Relaxed structures from a DFT study of benzaldehyde adsorbed on bare Cu2O(111)

They can include metastable forms and reference structures, such as a clean host or a free molecule. Learned potentials proposed many of the starting structures, and made any amorphous part.

A slab (C7Cu64H6O33), relaxed in r2SCAN+rVV10 with the first 48 atoms held:
110
Lattice="11.9648 0 0 -5.9824 10.3618 0 0 0 30" pbc="T T F"
O 3.5 1.739 5
O 9.482 1.739 5
O 0.509 6.92 5
O 6.491 6.92 5
Cu -1.04 2.603 5.627
Cu 4.942 2.603 5.627
Cu -4.031 7.784 5.627
Cu 1.951 7.784 5.627
Cu 3.378 0.077 5.687
Cu 9.361 0.077 5.687
Cu 2.124 2.662 5.716
Cu 8.107 2.662 5.716
Cu 0.387 5.258 5.687
Cu 6.369 5.258 5.687
Cu -0.867 7.843 5.716
Cu 5.116 7.843 5.716
O 0.505 3.472 6.111
O 6.487 3.472 6.111
O -2.486 8.653 6.111
O 3.496 8.653 6.111
Cu -2.011 4.684 6.224
Cu 3.971 4.684 6.224
Cu -5.002 9.865 6.224
Cu 0.98 9.865 6.224
O -0.15 0.395 7.472
O 5.833 0.395 7.472
O -3.141 5.576 7.472
O 2.841 5.576 7.472
Cu 0.05 3.676 7.914
Cu 6.032 3.676 7.914
Cu -2.941 8.857 7.914
Cu 3.041 8.857 7.914
Cu 1.334 1.229 8.211
Cu 4.325 1.218 8.158
Cu 7.316 1.229 8.211
Cu 10.307 1.218 8.158
Cu -1.658 6.41 8.211
Cu 1.334 6.399 8.158
Cu 4.325 6.41 8.211
Cu 7.316 6.399 8.158
Cu 2.772 3.872 8.253
Cu 8.754 3.872 8.253
Cu -0.219 9.053 8.253
Cu 5.763 9.053 8.253
O 2.842 2.11 8.836
O 8.824 2.11 8.836
O -0.149 7.291 8.836
O 5.833 7.291 8.836
O 5.785 3.922 9.745
O -3.28 8.865 9.742
O 2.794 9.113 9.743
O -0.267 3.653 9.754
Cu 1.219 4.639 10.283
Cu 4.256 4.785 10.344
Cu -1.783 9.853 10.258
Cu 1.279 9.993 10.345
Cu 5.75 2.195 10.409
Cu -3.205 7.124 10.43
Cu 2.747 7.371 10.392
Cu -0.215 1.958 10.541
Cu -1.711 4.526 10.541
Cu 7.312 4.672 10.505
Cu -4.728 9.74 10.533
Cu 4.297 9.889 10.537
Cu -0.094 6.979 10.643
Cu 5.584 7.221 10.632
Cu 2.854 1.854 10.66
Cu 8.756 2.111 10.667
O 5.687 0.429 10.921
O 2.688 5.604 10.922
O 11.797 0.269 11.349
O -3.144 5.451 11.279
Cu 2.673 4.44 12.415
Cu -0.372 9.61 12.385
O 2.968 1.486 12.48
O 8.652 2.147 12.505
O 0.008 6.617 12.462
O 5.437 7.209 12.456
Cu 7.176 7.916 12.493
Cu 3.899 8.195 12.711
Cu -2.934 10.025 12.724
Cu 8.539 0.336 12.816
Cu 7.095 3.076 12.843
Cu 5.461 5.394 12.816
Cu -1.555 7.536 12.762
Cu 4.288 2.692 12.902
Cu 10.367 2.71 12.857
Cu 0.119 4.838 12.917
Cu 1.237 7.9 12.899
Cu 1.453 2.419 12.957
Cu 8.178 5.557 13.062
O -3.126 8.292 13.203
Cu 5.56 10.271 13.197
O 5.575 3.751 13.55
O 2.488 9.03 13.498
O -0.028 3.186 13.624
O 7.835 6.179 14.85
H 5.569 7.396 15.069
H 4.168 9.468 15.115
C 5.251 9.541 15.142
C 6.031 8.366 15.212
C -0.098 0.435 15.285
H -0.681 1.349 15.315
C -3.718 7.264 15.31
C -4.57 8.436 15.476
C 1.282 0.491 15.581
H -2.668 7.369 15.618
H 1.753 1.457 15.72
C -3.967 9.693 15.701
H -2.904 9.736 15.912

A slab (C7Cu64H6O33), relaxed in r2SCAN+rVV10 with the first 48 atoms held:
110
Lattice="11.9648 0 0 -5.9824 10.3618 0 0 0 30" pbc="T T F"
O 3.5 1.739 5
O 9.482 1.739 5
O 0.509 6.92 5
O 6.491 6.92 5
Cu -1.04 2.603 5.627
Cu 4.942 2.603 5.627
Cu -4.031 7.784 5.627
Cu 1.951 7.784 5.627
Cu 3.378 0.077 5.687
Cu 9.361 0.077 5.687
Cu 2.124 2.662 5.716
Cu 8.107 2.662 5.716
Cu 0.387 5.258 5.687
Cu 6.369 5.258 5.687
Cu -0.867 7.843 5.716
Cu 5.116 7.843 5.716
O 0.505 3.472 6.111
O 6.487 3.472 6.111
O -2.486 8.653 6.111
O 3.496 8.653 6.111
Cu -2.011 4.684 6.224
Cu 3.971 4.684 6.224
Cu -5.002 9.865 6.224
Cu 0.98 9.865 6.224
O -0.15 0.395 7.472
O 5.833 0.395 7.472
O -3.141 5.576 7.472
O 2.841 5.576 7.472
Cu 0.05 3.676 7.914
Cu 6.032 3.676 7.914
Cu -2.941 8.857 7.914
Cu 3.041 8.857 7.914
Cu 1.334 1.229 8.211
Cu 4.325 1.218 8.158
Cu 7.316 1.229 8.211
Cu 10.307 1.218 8.158
Cu -1.658 6.41 8.211
Cu 1.334 6.399 8.158
Cu 4.325 6.41 8.211
Cu 7.316 6.399 8.158
Cu 2.772 3.872 8.253
Cu 8.754 3.872 8.253
Cu -0.219 9.053 8.253
Cu 5.763 9.053 8.253
O 2.842 2.11 8.836
O 8.824 2.11 8.836
O -0.149 7.291 8.836
O 5.833 7.291 8.836
O -0.205 3.952 9.737
O -3.227 9.11 9.735
O 5.723 3.694 9.758
O 2.754 8.837 9.755
Cu 7.205 4.654 10.333
Cu -1.717 4.84 10.333
Cu 4.231 9.818 10.312
Cu 5.777 1.958 10.448
Cu -0.239 2.218 10.397
Cu -3.236 7.393 10.424
Cu -4.733 9.988 10.361
Cu 4.269 4.581 10.515
Cu 1.298 4.703 10.549
Cu 2.795 7.143 10.531
Cu 1.3 9.704 10.523
Cu -1.696 9.843 10.486
Cu 8.865 1.804 10.642
Cu 2.607 2.085 10.642
Cu 5.895 7.099 10.656
Cu -0.226 7.286 10.668
O 11.653 0.458 10.936
O 8.668 5.627 10.939
O 5.816 0.249 11.206
O 2.831 5.449 11.319
Cu 4.245 2.852 12.427
O 8.975 1.462 12.456
O 2.483 2.124 12.463
Cu 8.788 4.531 12.459
O 6.035 6.812 12.477
O -0.34 7.312 12.502
Cu 5.732 9.775 12.517
Cu 2.482 0.318 12.842
Cu 7.48 2.462 12.836
Cu 0.933 3.051 12.786
Cu 6.105 5.003 12.795
Cu -0.539 5.503 12.806
Cu 1.372 7.925 12.814
Cu -1.87 8.281 12.84
Cu 10.223 2.705 12.935
Cu 4.48 7.691 12.935
Cu -4.62 8.011 12.938
Cu 3.116 10.043 12.909
Cu 5.498 0.632 12.996
Cu 3.238 5.218 13.145
O 5.901 3.265 13.425
O -0.518 3.852 13.531
O 2.951 8.377 13.58
O -3.323 9.052 13.586
O 5.423 1.361 14.704
C 5.484 2.68 14.815
C 4.074 4.794 15.037
H 4.985 5.389 15.005
C 4.169 3.379 15.115
C 2.83 5.435 15.234
H 2.777 6.519 15.276
H 3.141 1.567 15.524
C 3.048 2.645 15.455
H 6.292 3.037 15.477
C 1.698 4.654 15.527
C 1.816 3.279 15.651
H 0.736 5.131 15.662
H 0.941 2.69 15.896

A slab (C7Cu64H6O33), relaxed in r2SCAN+rVV10 with the first 48 atoms held:
110
Lattice="11.9648 0 0 -5.9824 10.3618 0 0 0 30" pbc="T T F"
O 3.5 1.739 5
O 9.482 1.739 5
O 0.509 6.92 5
O 6.491 6.92 5
Cu -1.04 2.603 5.627
Cu 4.942 2.603 5.627
Cu -4.031 7.784 5.627
Cu 1.951 7.784 5.627
Cu 3.378 0.077 5.687
Cu 9.361 0.077 5.687
Cu 2.124 2.662 5.716
Cu 8.107 2.662 5.716
Cu 0.387 5.258 5.687
Cu 6.369 5.258 5.687
Cu -0.867 7.843 5.716
Cu 5.116 7.843 5.716
O 0.505 3.472 6.111
O 6.487 3.472 6.111
O -2.486 8.653 6.111
O 3.496 8.653 6.111
Cu -2.011 4.684 6.224
Cu 3.971 4.684 6.224
Cu -5.002 9.865 6.224
Cu 0.98 9.865 6.224
O -0.15 0.395 7.472
O 5.833 0.395 7.472
O -3.141 5.576 7.472
O 2.841 5.576 7.472
Cu 0.05 3.676 7.914
Cu 6.032 3.676 7.914
Cu -2.941 8.857 7.914
Cu 3.041 8.857 7.914
Cu 1.334 1.229 8.211
Cu 4.325 1.218 8.158
Cu 7.316 1.229 8.211
Cu 10.307 1.218 8.158
Cu -1.658 6.41 8.211
Cu 1.334 6.399 8.158
Cu 4.325 6.41 8.211
Cu 7.316 6.399 8.158
Cu 2.772 3.872 8.253
Cu 8.754 3.872 8.253
Cu -0.219 9.053 8.253
Cu 5.763 9.053 8.253
O 2.842 2.11 8.836
O 8.824 2.11 8.836
O -0.149 7.291 8.836
O 5.833 7.291 8.836
O 5.8 3.91 9.741
O 2.663 8.891 9.729
O -3.204 9.068 9.744
O -0.215 3.746 9.751
Cu -1.69 4.74 10.279
Cu -4.783 9.847 10.328
Cu 1.241 9.918 10.323
Cu -0.276 2.007 10.393
Cu 5.813 2.194 10.441
Cu 1.282 4.588 10.449
Cu 7.298 4.804 10.379
Cu 4.17 9.712 10.422
Cu -1.705 9.956 10.384
Cu 4.291 4.692 10.483
Cu 2.731 7.189 10.456
Cu -3.152 7.357 10.452
Cu 8.8 1.816 10.658
Cu 2.957 2.098 10.666
Cu -0.231 7.021 10.66
Cu 5.84 7.325 10.67
O 11.618 0.273 11.038
O 5.769 0.462 11.065
O -3.149 5.621 11.061
O 2.749 5.475 11.161
O 8.764 1.456 12.486
O 3.099 2.082 12.505
Cu 9.181 4.391 12.457
O -0.365 6.639 12.48
O 5.902 7.393 12.513
Cu 0.018 9.605 12.497
Cu 0.67 0.302 12.634
Cu 4.672 3.042 12.728
Cu 6.06 5.569 12.736
Cu 7.462 2.717 12.808
Cu 3.071 0.28 12.929
Cu 1.38 2.644 12.901
Cu -0.322 4.843 12.914
Cu -1.676 7.878 12.876
Cu 4.165 7.892 12.873
Cu -4.496 8.301 12.877
Cu 2.533 10.04 12.919
Cu 10.306 2.345 12.98
Cu 2.692 5.248 12.992
Cu 1.146 7.547 13.013
O 6.183 3.865 13.321
O -0.194 3.176 13.61
O 2.6 8.384 13.637
O -2.951 8.95 13.557
O 2.706 4.596 14.736
H 4.724 4.47 15.046
C 3.744 3.98 15.099
C 3.698 2.639 15.631
H 1.548 2.514 15.653
H 5.842 2.485 15.677
C 2.474 1.975 15.817
C 4.908 1.96 15.849
C 2.474 0.644 16.2
C 4.895 0.626 16.214
H 1.535 0.119 16.333
H 5.826 0.09 16.352
C -2.305 10.329 16.384
H -2.316 9.278 16.644

A slab (C7Cu64H6O33), relaxed in r2SCAN+rVV10 with the first 48 atoms held:
110
Lattice="11.9648 0 0 -5.9824 10.3618 0 0 0 30" pbc="T T F"
O 3.5 1.739 5
O 9.482 1.739 5
O 0.509 6.92 5
O 6.491 6.92 5
Cu -1.04 2.603 5.627
Cu 4.942 2.603 5.627
Cu -4.031 7.784 5.627
Cu 1.951 7.784 5.627
Cu 3.378 0.077 5.687
Cu 9.361 0.077 5.687
Cu 2.124 2.662 5.716
Cu 8.107 2.662 5.716
Cu 0.387 5.258 5.687
Cu 6.369 5.258 5.687
Cu -0.867 7.843 5.716
Cu 5.116 7.843 5.716
O 0.505 3.472 6.111
O 6.487 3.472 6.111
O -2.486 8.653 6.111
O 3.496 8.653 6.111
Cu -2.011 4.684 6.224
Cu 3.971 4.684 6.224
Cu -5.002 9.865 6.224
Cu 0.98 9.865 6.224
O -0.15 0.395 7.472
O 5.833 0.395 7.472
O -3.141 5.576 7.472
O 2.841 5.576 7.472
Cu 0.05 3.676 7.914
Cu 6.032 3.676 7.914
Cu -2.941 8.857 7.914
Cu 3.041 8.857 7.914
Cu 1.334 1.229 8.211
Cu 4.325 1.218 8.158
Cu 7.316 1.229 8.211
Cu 10.307 1.218 8.158
Cu -1.658 6.41 8.211
Cu 1.334 6.399 8.158
Cu 4.325 6.41 8.211
Cu 7.316 6.399 8.158
Cu 2.772 3.872 8.253
Cu 8.754 3.872 8.253
Cu -0.219 9.053 8.253
Cu 5.763 9.053 8.253
O 2.842 2.11 8.836
O 8.824 2.11 8.836
O -0.149 7.291 8.836
O 5.833 7.291 8.836
O 5.652 3.826 9.735
O -3.325 9.024 9.729
O -0.093 3.875 9.755
O 2.953 9.076 9.768
Cu -1.701 4.674 10.249
Cu 5.685 2.075 10.349
Cu -3.324 7.265 10.312
Cu 1.362 9.889 10.272
Cu 7.17 4.661 10.397
Cu -1.773 9.832 10.37
Cu 1.393 4.789 10.456
Cu 4.239 4.764 10.504
Cu -4.754 9.937 10.516
Cu 4.406 9.975 10.531
Cu 2.822 1.999 10.649
Cu -0.092 2.187 10.568
Cu 2.942 7.384 10.555
Cu 0.101 7.528 10.643
Cu 8.949 2.272 10.657
Cu 5.788 7.213 10.667
O 5.768 0.308 10.912
O 8.717 5.513 10.923
O 2.823 5.683 11.3
O -0.157 0.502 11.368
Cu -2.075 6.09 12.289
Cu 6.8 0.765 12.434
O 2.8 1.912 12.474
O 9.113 2.573 12.474
O 5.825 7.144 12.511
O 0.394 7.882 12.456
Cu 1.366 3.12 12.608
Cu 2.863 0.084 12.699
Cu -1.369 3.628 12.705
Cu 4.451 2.719 12.755
Cu 5.744 5.325 12.816
Cu 0.264 6.086 12.821
Cu -4.533 8.02 12.755
Cu -1.355 8.318 12.797
Cu 7.405 3.083 12.878
Cu 4.556 8.408 12.917
Cu 9.158 0.814 12.994
Cu 1.876 8.837 12.969
Cu 3.06 5.02 13.054
Cu 0.317 0.043 13.196
O 0.175 4.36 13.256
O -2.994 8.753 13.349
O 5.825 3.645 13.491
O 3.378 9.535 13.698
O 2.941 4.336 14.816
C 0.11 1.19 15.043
H 11.005 1.359 14.955
H 0.596 3.294 14.966
C 0.983 2.291 15.086
C 3.264 3.213 15.283
C -5.381 10.251 15.31
C 2.339 2.113 15.404
H 5.885 9.434 15.457
H 4.303 3.048 15.604
C 2.805 0.818 15.732
C -4.024 10.096 15.694
H -3.652 9.108 15.927
H 3.849 0.682 15.994

A slab (C7Cu64H6O33), relaxed in r2SCAN+rVV10 with the first 48 atoms held:
110
Lattice="11.9648 0 0 -5.9824 10.3618 0 0 0 30" pbc="T T F"
O 3.5 1.739 5
O 9.482 1.739 5
O 0.509 6.92 5
O 6.491 6.92 5
Cu -1.04 2.603 5.627
Cu 4.942 2.603 5.627
Cu -4.031 7.784 5.627
Cu 1.951 7.784 5.627
Cu 3.378 0.077 5.687
Cu 9.361 0.077 5.687
Cu 2.124 2.662 5.716
Cu 8.107 2.662 5.716
Cu 0.387 5.258 5.687
Cu 6.369 5.258 5.687
Cu -0.867 7.843 5.716
Cu 5.116 7.843 5.716
O 0.505 3.472 6.111
O 6.487 3.472 6.111
O -2.486 8.653 6.111
O 3.496 8.653 6.111
Cu -2.011 4.684 6.224
Cu 3.971 4.684 6.224
Cu -5.002 9.865 6.224
Cu 0.98 9.865 6.224
O -0.15 0.395 7.472
O 5.833 0.395 7.472
O -3.141 5.576 7.472
O 2.841 5.576 7.472
Cu 0.05 3.676 7.914
Cu 6.032 3.676 7.914
Cu -2.941 8.857 7.914
Cu 3.041 8.857 7.914
Cu 1.334 1.229 8.211
Cu 4.325 1.218 8.158
Cu 7.316 1.229 8.211
Cu 10.307 1.218 8.158
Cu -1.658 6.41 8.211
Cu 1.334 6.399 8.158
Cu 4.325 6.41 8.211
Cu 7.316 6.399 8.158
Cu 2.772 3.872 8.253
Cu 8.754 3.872 8.253
Cu -0.219 9.053 8.253
Cu 5.763 9.053 8.253
O 2.842 2.11 8.836
O 8.824 2.11 8.836
O -0.149 7.291 8.836
O 5.833 7.291 8.836
O -0.275 3.929 9.733
O 2.716 9.103 9.734
O 5.778 3.681 9.753
O -3.205 8.827 9.76
Cu 4.302 4.684 10.273
Cu 1.249 4.806 10.328
Cu -4.673 9.829 10.292
Cu 4.255 9.958 10.329
Cu 5.734 1.935 10.434
Cu -0.199 2.191 10.391
Cu 2.772 7.379 10.406
Cu 7.247 4.54 10.533
Cu -1.768 4.711 10.536
Cu -3.232 7.128 10.541
Cu -1.744 9.686 10.54
Cu 1.199 9.857 10.506
Cu 2.682 1.781 10.635
Cu 8.959 2.053 10.644
Cu 5.721 7.023 10.656
Cu -0.182 7.295 10.668
O -0.166 0.423 10.923
O 2.811 5.615 10.928
O 5.667 0.259 11.279
O 8.672 5.437 11.347
Cu 2.898 4.424 12.387
Cu 5.846 9.612 12.41
O 2.522 1.424 12.452
O 9.045 2.03 12.468
Cu 7.304 2.729 12.486
O 5.548 6.659 12.472
O -0.15 7.323 12.509
Cu -1.374 3.011 12.708
Cu 5.459 4.838 12.731
Cu 9.025 0.211 12.807
Cu 4.078 2.349 12.773
Cu -0.036 5.511 12.81
Cu 1.411 8.25 12.837
Cu 1.292 2.708 12.884
Cu -1.866 7.881 12.862
Cu 4.226 7.865 12.884
Cu -3.574 10.011 12.924
Cu 7.058 7.591 12.968
Cu 6.304 0.371 13.062
O 5.648 3.106 13.216
Cu 8.935 5.101 13.199
O 0.046 3.841 13.484
O 2.937 8.925 13.529
O -3.429 8.362 13.64
O 6.658 0.989 14.848
H 8.925 2.201 15.068
H -1.635 4.271 15.113
C 9.247 4.346 15.142
C 8.466 3.172 15.213
C 6.248 2.074 15.31
C 8.617 5.602 15.289
H -2.763 6.515 15.323
C 7.102 3.244 15.478
H 5.198 2.179 15.621
C 7.237 5.66 15.588
C 6.501 4.502 15.706
H 6.769 6.627 15.732
H 5.438 4.546 15.918

A slab (C7Cu64H6O33), relaxed in r2SCAN+rVV10 with the first 48 atoms held:
110
Lattice="11.9648 0 0 -5.9824 10.3618 0 0 0 30" pbc="T T F"
O 3.5 1.739 5
O 9.482 1.739 5
O 0.509 6.92 5
O 6.491 6.92 5
Cu -1.04 2.603 5.627
Cu 4.942 2.603 5.627
Cu -4.031 7.784 5.627
Cu 1.951 7.784 5.627
Cu 3.378 0.077 5.687
Cu 9.361 0.077 5.687
Cu 2.124 2.662 5.716
Cu 8.107 2.662 5.716
Cu 0.387 5.258 5.687
Cu 6.369 5.258 5.687
Cu -0.867 7.843 5.716
Cu 5.116 7.843 5.716
O 0.505 3.472 6.111
O 6.487 3.472 6.111
O -2.486 8.653 6.111
O 3.496 8.653 6.111
Cu -2.011 4.684 6.224
Cu 3.971 4.684 6.224
Cu -5.002 9.865 6.224
Cu 0.98 9.865 6.224
O -0.15 0.395 7.472
O 5.833 0.395 7.472
O -3.141 5.576 7.472
O 2.841 5.576 7.472
Cu 0.05 3.676 7.914
Cu 6.032 3.676 7.914
Cu -2.941 8.857 7.914
Cu 3.041 8.857 7.914
Cu 1.334 1.229 8.211
Cu 4.325 1.218 8.158
Cu 7.316 1.229 8.211
Cu 10.307 1.218 8.158
Cu -1.658 6.41 8.211
Cu 1.334 6.399 8.158
Cu 4.325 6.41 8.211
Cu 7.316 6.399 8.158
Cu 2.772 3.872 8.253
Cu 8.754 3.872 8.253
Cu -0.219 9.053 8.253
Cu 5.763 9.053 8.253
O 2.842 2.11 8.836
O 8.824 2.11 8.836
O -0.149 7.291 8.836
O 5.833 7.291 8.836
O 5.63 3.808 9.727
O -3.315 8.974 9.732
O -0.087 3.939 9.754
O 2.885 9.081 9.764
Cu 5.635 2.055 10.326
Cu -1.663 4.726 10.326
Cu 1.319 9.883 10.343
Cu 7.16 4.63 10.386
Cu -3.297 7.228 10.357
Cu -1.807 9.81 10.407
Cu 4.378 9.984 10.443
Cu -0.082 2.248 10.532
Cu 4.231 4.732 10.543
Cu 1.381 4.803 10.516
Cu 2.863 7.376 10.518
Cu -4.706 9.937 10.487
Cu 8.997 2.338 10.645
Cu 5.871 7.128 10.648
Cu 2.786 2.065 10.668
Cu -0.089 7.477 10.656
O 5.723 0.295 10.937
O 8.71 5.463 10.94
O -0.149 0.52 11.206
O 2.823 5.69 11.312
Cu 4.368 8.211 12.416
Cu 6.612 0.925 12.467
O 2.774 1.996 12.505
O 9.182 2.633 12.461
Cu -2.383 6.03 12.526
O 5.868 7.038 12.471
O 0.035 7.777 12.476
Cu 2.707 0.187 12.844
Cu 9.058 0.838 12.841
Cu 4.441 2.729 12.801
Cu 1.394 3.182 12.809
Cu 5.838 5.23 12.781
Cu -4.529 7.937 12.847
Cu 1.564 8.743 12.803
Cu 7.477 3.087 12.923
Cu -1.305 3.635 12.915
Cu 0.05 5.992 12.941
Cu -1.657 8.308 12.939
Cu 11.639 0.044 12.993
Cu 2.821 6.145 13.142
O 3.176 9.428 13.425
O 5.868 3.568 13.514
O 0.222 4.325 13.585
O -3.208 8.906 13.59
O 5.064 9.97 14.699
C 3.892 9.36 14.812
C 2.773 7.08 15.034
H 1.801 7.568 15.003
C 3.949 7.872 15.111
C 2.844 5.681 15.23
H 1.933 5.091 15.272
C 4.088 5.095 15.523
C 5.147 7.271 15.45
H 6.033 7.893 15.518
H 3.18 9.879 15.476
C 5.217 5.887 15.647
H 4.158 4.023 15.656
H 6.166 5.426 15.891

A slab (C7Cu64H6O33), relaxed in r2SCAN+rVV10 with the first 48 atoms held:
110
Lattice="11.9648 0 0 -5.9824 10.3618 0 0 0 30" pbc="T T F"
O 3.5 1.739 5
O 9.482 1.739 5
O 0.509 6.92 5
O 6.491 6.92 5
Cu -1.04 2.603 5.627
Cu 4.942 2.603 5.627
Cu -4.031 7.784 5.627
Cu 1.951 7.784 5.627
Cu 3.378 0.077 5.687
Cu 9.361 0.077 5.687
Cu 2.124 2.662 5.716
Cu 8.107 2.662 5.716
Cu 0.387 5.258 5.687
Cu 6.369 5.258 5.687
Cu -0.867 7.843 5.716
Cu 5.116 7.843 5.716
O 0.505 3.472 6.111
O 6.487 3.472 6.111
O -2.486 8.653 6.111
O 3.496 8.653 6.111
Cu -2.011 4.684 6.224
Cu 3.971 4.684 6.224
Cu -5.002 9.865 6.224
Cu 0.98 9.865 6.224
O -0.15 0.395 7.472
O 5.833 0.395 7.472
O -3.141 5.576 7.472
O 2.841 5.576 7.472
Cu 0.05 3.676 7.914
Cu 6.032 3.676 7.914
Cu -2.941 8.857 7.914
Cu 3.041 8.857 7.914
Cu 1.334 1.229 8.211
Cu 4.325 1.218 8.158
Cu 7.316 1.229 8.211
Cu 10.307 1.218 8.158
Cu -1.658 6.41 8.211
Cu 1.334 6.399 8.158
Cu 4.325 6.41 8.211
Cu 7.316 6.399 8.158
Cu 2.772 3.872 8.253
Cu 8.754 3.872 8.253
Cu -0.219 9.053 8.253
Cu 5.763 9.053 8.253
O 2.842 2.11 8.836
O 8.824 2.11 8.836
O -0.149 7.291 8.836
O 5.833 7.291 8.836
O 5.654 3.822 9.735
O -3.334 9.013 9.729
O -0.09 3.868 9.755
O 2.935 9.085 9.764
Cu 5.686 2.069 10.348
Cu -1.689 4.674 10.257
Cu -3.326 7.257 10.322
Cu 1.346 9.886 10.29
Cu 7.175 4.651 10.397
Cu 1.401 4.795 10.427
Cu -1.784 9.819 10.379
Cu -0.1 2.169 10.548
Cu 4.245 4.769 10.497
Cu 2.925 7.391 10.545
Cu -4.76 9.919 10.532
Cu 4.393 9.97 10.531
Cu 2.883 1.951 10.644
Cu 0.077 7.516 10.644
Cu 8.945 2.292 10.661
Cu 5.761 7.232 10.667
O 5.752 0.301 10.924
O 8.722 5.504 10.921
O 2.824 5.686 11.281
O -0.168 0.492 11.37
Cu -2.109 6.016 12.341
Cu 6.77 0.825 12.43
O 2.893 1.834 12.47
O 9.12 2.624 12.48
Cu 1.466 3.037 12.503
O 5.752 7.175 12.51
O 0.347 7.821 12.462
Cu 2.864 -0.001 12.697
Cu -1.297 3.595 12.703
Cu 4.445 2.78 12.812
Cu 5.694 5.36 12.841
Cu 0.263 6.01 12.784
Cu -4.578 7.989 12.761
Cu -1.397 8.244 12.822
Cu 7.402 3.132 12.881
Cu 4.473 8.431 12.912
Cu 1.8 8.838 12.946
Cu 9.124 0.856 12.98
Cu 3.035 5.065 13.064
Cu 0.295 0.123 13.21
O 0.297 4.267 13.224
O -3.032 8.674 13.391
O 5.829 3.692 13.525
O 3.288 9.566 13.673
O 2.712 4.565 14.897
C -0.229 0.845 15.238
H 10.712 0.486 15.259
H -0.771 2.93 15.347
C 1.621 4.108 15.3
C -5.139 10.283 15.252
C 2.169 0.399 15.415
C 0.044 2.215 15.352
C 1.362 2.677 15.411
H 6.627 9.222 15.357
C 2.424 1.751 15.467
H 3.439 2.125 15.543
H -3.009 10.042 15.491
H 0.816 4.791 15.599
